Relaxed surfaces of WPt3 (Cm)

Miller indices refer to the conventional cell with roughly a = 8.8 Å, b = 3.9 Å, c = 21.2 Å, beta = 94.5°. A slab's termination, or an adsorbate's site, needn't be the most stable one. Unless it was free, the lattice is the bulk crystal's, which may come from another functional.

A (001) slab (18 Pt and 6 W atoms), relaxed in r2SCAN with the first 14 atoms held:
24
Lattice="3.9222 0 0 -1.9611 4.4109 0 0 0 34.926" pbc="T T F"
Pt 0 2.64 11.753
W 1.961 4.406 12.622
Pt 1.961 1.768 13.483
Pt 0 3.567 14.377
Pt 0 0.902 15.24
W 1.961 2.653 16.187
Pt 0 4.408 17.01
Pt 0 1.838 17.872
W 1.961 3.564 18.759
Pt 1.961 0.899 19.634
Pt 0 2.753 20.511
W 0 0.053 21.465
Pt 1.961 1.834 22.22
Pt 0 3.633 23.147
Pt 1.961 2.517 7.478
Pt 0 4.377 8.337
W 0 1.716 8.928
Pt 1.961 3.526 10.06
Pt 1.961 0.866 10.937
Pt 0 0.881 24.04
Pt 1.961 2.668 24.905
W 1.961 0.035 25.813
Pt 0 1.766 26.628
Pt 1.961 3.637 27.396

A (001) slab (18 Pt and 6 W atoms), relaxed in r2SCAN with the first 14 atoms held:
24
Lattice="3.9222 0 0 -1.9611 4.4109 0 0 0 34.935" pbc="T T F"
Pt 1.961 2.558 11.788
Pt 0 4.382 12.73
W 0 1.744 13.425
Pt 1.961 3.492 14.437
Pt 1.961 0.848 15.316
Pt 0 2.64 16.171
W 1.961 4.406 17.04
Pt 1.961 1.768 17.901
Pt 0 3.567 18.795
Pt 0 0.902 19.658
W 1.961 2.653 20.605
Pt 0 4.408 21.428
Pt 0 1.838 22.291
W 1.961 3.564 23.177
Pt 0 2.543 7.529
Pt 0 0.004 8.29
W 1.961 1.73 9.095
Pt 0 3.518 10.025
Pt 0 0.894 10.885
Pt 1.961 0.88 24.029
Pt 0 2.718 24.9
W 0 0.048 25.911
Pt 1.961 1.814 26.631
Pt 0 3.663 27.45

A (100) slab (54 Pt and 18 W atoms), relaxed in r2SCAN with the first 30 atoms held:
72
Lattice="3.9222 0 0 0 21.1764 0 0 0 28.5849" pbc="T T F"
Pt 0 5.087 11.662
Pt 1.961 15.737 11.767
Pt 1.961 0.724 12.087
Pt 0 11.402 12.103
Pt 1.961 6.982 12.42
W 0 17.481 12.447
Pt 0 2.52 12.801
Pt 1.961 13.179 12.886
Pt 0 8.738 13.196
Pt 1.961 19.357 13.217
Pt 1.961 4.291 13.554
W 0 14.989 13.557
W 0 21.172 13.916
Pt 1.961 10.619 13.97
Pt 0 6.223 14.309
Pt 1.961 16.798 14.261
Pt 1.961 1.781 14.631
W 0 12.361 14.667
W 1.961 8.039 15.01
Pt 0 18.633 15.025
W 0 3.737 15.376
Pt 1.961 14.253 15.366
Pt 0 9.837 15.712
Pt 1.961 20.453 15.75
Pt 1.961 5.433 16.059
Pt 0 16.082 16.165
Pt 0 1.07 16.485
Pt 1.961 11.748 16.5
Pt 0 7.328 16.818
W 1.961 17.826 16.845
Pt 0 15.393 7.483
Pt 0 0.077 7.928
W 1.961 17.041 8.222
Pt 0 18.715 8.358
Pt 1.961 2.124 8.539
Pt 0 12.853 8.529
Pt 1.961 8.36 8.931
Pt 0 3.969 9.205
W 1.961 14.623 9.234
Pt 0 10.342 9.566
W 1.961 20.849 9.563
Pt 1.961 5.89 9.912
Pt 0 16.496 9.959
Pt 0 1.444 10.222
W 1.961 12.015 10.24
W 0 7.699 10.592
Pt 1.961 18.335 10.588
W 1.961 3.423 10.927
Pt 0 13.909 11.016
Pt 1.961 9.531 11.326
Pt 0 20.084 11.335
Pt 0 13.512 17.221
Pt 1.961 2.789 17.291
Pt 1.961 9.077 17.563
Pt 0 19.671 17.615
Pt 0 4.582 17.879
W 1.961 15.343 17.934
W 1.961 0.297 18.264
Pt 0 10.941 18.321
Pt 1.961 6.545 18.635
Pt 0 17.146 18.641
W 1.961 12.744 19.041
Pt 1.961 19.011 19.298
W 0 8.387 19.399
Pt 0 2.498 19.626
W 1.961 4.127 19.649
Pt 0 14.632 19.682
Pt 0 21.114 19.881
Pt 1.961 10.198 20.093
Pt 0 5.702 20.418
Pt 0 12.169 20.71
Pt 1.961 7.705 21.043

A (10-1) slab (54 Pt and 18 W atoms), relaxed in r2SCAN with the first 32 atoms held:
72
Lattice="3.9222 0 0 0 22.2935 0 0 0 27.3208" pbc="T T F"
Pt 1.961 6.898 11.55
Pt 1.961 12.526 11.543
Pt 1.961 15.301 11.532
Pt 1.961 20.847 11.547
W 1.961 1.443 11.581
Pt 1.961 4.148 11.58
Pt 1.961 9.777 11.597
Pt 1.961 18.065 11.581
Pt 0 2.731 12.877
W 0 5.54 12.941
W 0 19.457 12.94
Pt 0 22.216 12.911
Pt 0 8.321 13.003
Pt 0 11.101 13.017
Pt 0 13.893 12.998
Pt 0 16.687 12.957
Pt 1.961 1.253 14.302
Pt 1.961 4.173 14.322
Pt 1.961 6.915 14.296
W 1.961 9.647 14.331
W 1.961 12.499 14.348
W 1.961 15.227 14.311
Pt 1.961 18.072 14.342
Pt 1.961 20.816 14.301
Pt 0 5.481 15.727
Pt 0 11.109 15.72
Pt 0 13.884 15.709
Pt 0 19.43 15.724
W 0 0.025 15.758
Pt 0 2.731 15.757
Pt 0 8.36 15.774
Pt 0 16.648 15.758
Pt 0 5.553 7.446
Pt 0 22.259 7.42
Pt 0 8.197 7.497
Pt 0 19.604 7.476
W 0 2.793 7.646
Pt 1.961 1.358 8.631
Pt 1.961 4.135 8.561
W 1.961 20.829 8.563
W 1.961 6.942 8.751
Pt 1.961 12.558 8.848
Pt 1.961 15.298 8.819
Pt 1.961 9.826 8.853
Pt 1.961 18.057 8.858
W 0 16.659 9.971
Pt 0 8.368 10.148
W 0 11.11 10.1
Pt 0 2.671 10.166
Pt 0 5.576 10.178
W 0 13.914 10.195
Pt 0 19.473 10.22
Pt 0 22.273 10.184
Pt 1.961 1.359 17.1
W 1.961 4.135 17.147
Pt 1.961 9.717 17.123
Pt 1.961 12.521 17.096
Pt 1.961 20.801 17.084
Pt 1.961 6.903 17.153
Pt 1.961 15.295 17.276
W 1.961 18.092 17.358
Pt 0 22.227 18.305
W 0 13.808 18.42
Pt 0 2.802 18.453
Pt 0 5.483 18.478
W 0 8.324 18.502
W 0 11.099 18.467
Pt 0 16.732 18.48
Pt 0 19.394 18.488
Pt 1.961 7.084 19.806
Pt 1.961 9.778 19.826
Pt 1.961 12.53 19.762

A (20-1) slab (54 Pt and 18 W atoms), relaxed in r2SCAN with the first 26 atoms held:
72
Lattice="3.9222 0 0 1.9611 21.29 0 0 0 27.3756" pbc="T T F"
Pt 3.922 11.532 11.258
Pt 1.961 1.596 11.744
Pt 3.922 8.699 11.777
Pt 1.961 15.842 11.825
Pt 3.922 6.009 12.346
Pt 3.922 20.204 12.322
Pt 1.961 13.108 12.391
W 3.922 3.356 12.877
Pt 1.961 10.38 12.922
W 3.922 17.408 12.85
Pt 3.922 0.517 13.411
W 1.961 7.64 13.407
W 3.922 14.74 13.421
Pt 1.961 4.874 13.896
W 3.922 11.941 13.964
Pt 1.961 19.085 13.991
Pt 1.961 2.127 14.48
Pt 3.922 9.255 14.466
Pt 1.961 16.366 14.484
Pt 3.922 6.571 15.029
Pt 1.961 13.647 15.039
W 3.922 20.717 15.05
Pt 3.922 3.704 15.583
Pt 1.961 10.962 15.632
Pt 3.922 18.004 15.61
Pt 3.922 1.026 16.118
Pt 3.922 2.594 7.465
Pt 1.961 9.164 7.55
Pt 3.922 16.428 7.573
Pt 1.961 6.561 8.012
Pt 3.922 13.699 8.052
Pt 1.961 20.798 8.11
W 1.961 3.866 8.607
Pt 3.922 11.017 8.56
W 1.961 17.923 8.623
Pt 1.961 1.116 9.027
W 3.922 8.191 9.02
W 1.961 15.291 9.119
Pt 3.922 19.566 9.338
Pt 3.922 5.429 9.438
W 1.961 12.537 9.553
Pt 1.961 9.859 10.119
Pt 3.922 2.725 10.157
Pt 3.922 16.957 10.201
W 3.922 0.009 10.65
Pt 1.961 7.133 10.683
Pt 3.922 14.22 10.705
Pt 1.961 4.314 11.235
Pt 1.961 18.621 11.233
Pt 1.961 8.126 16.122
Pt 3.922 15.281 16.169
Pt 1.961 5.421 16.68
Pt 3.922 12.537 16.696
Pt 1.961 19.633 16.654
W 1.961 2.771 17.262
Pt 3.922 9.789 17.255
W 1.961 16.779 17.285
Pt 1.961 0.063 17.83
W 3.922 7.084 17.786
W 1.961 14.162 17.756
Pt 3.922 4.343 18.288
W 1.961 11.425 18.327
Pt 3.922 18.695 18.588
Pt 1.961 8.669 18.829
Pt 3.922 15.828 18.845
Pt 3.922 1.502 19.037
W 1.961 20.197 19.144
Pt 1.961 6.039 19.31
Pt 3.922 13.122 19.34
Pt 1.961 3.18 19.731
Pt 3.922 10.498 19.836
Pt 1.961 17.478 19.791
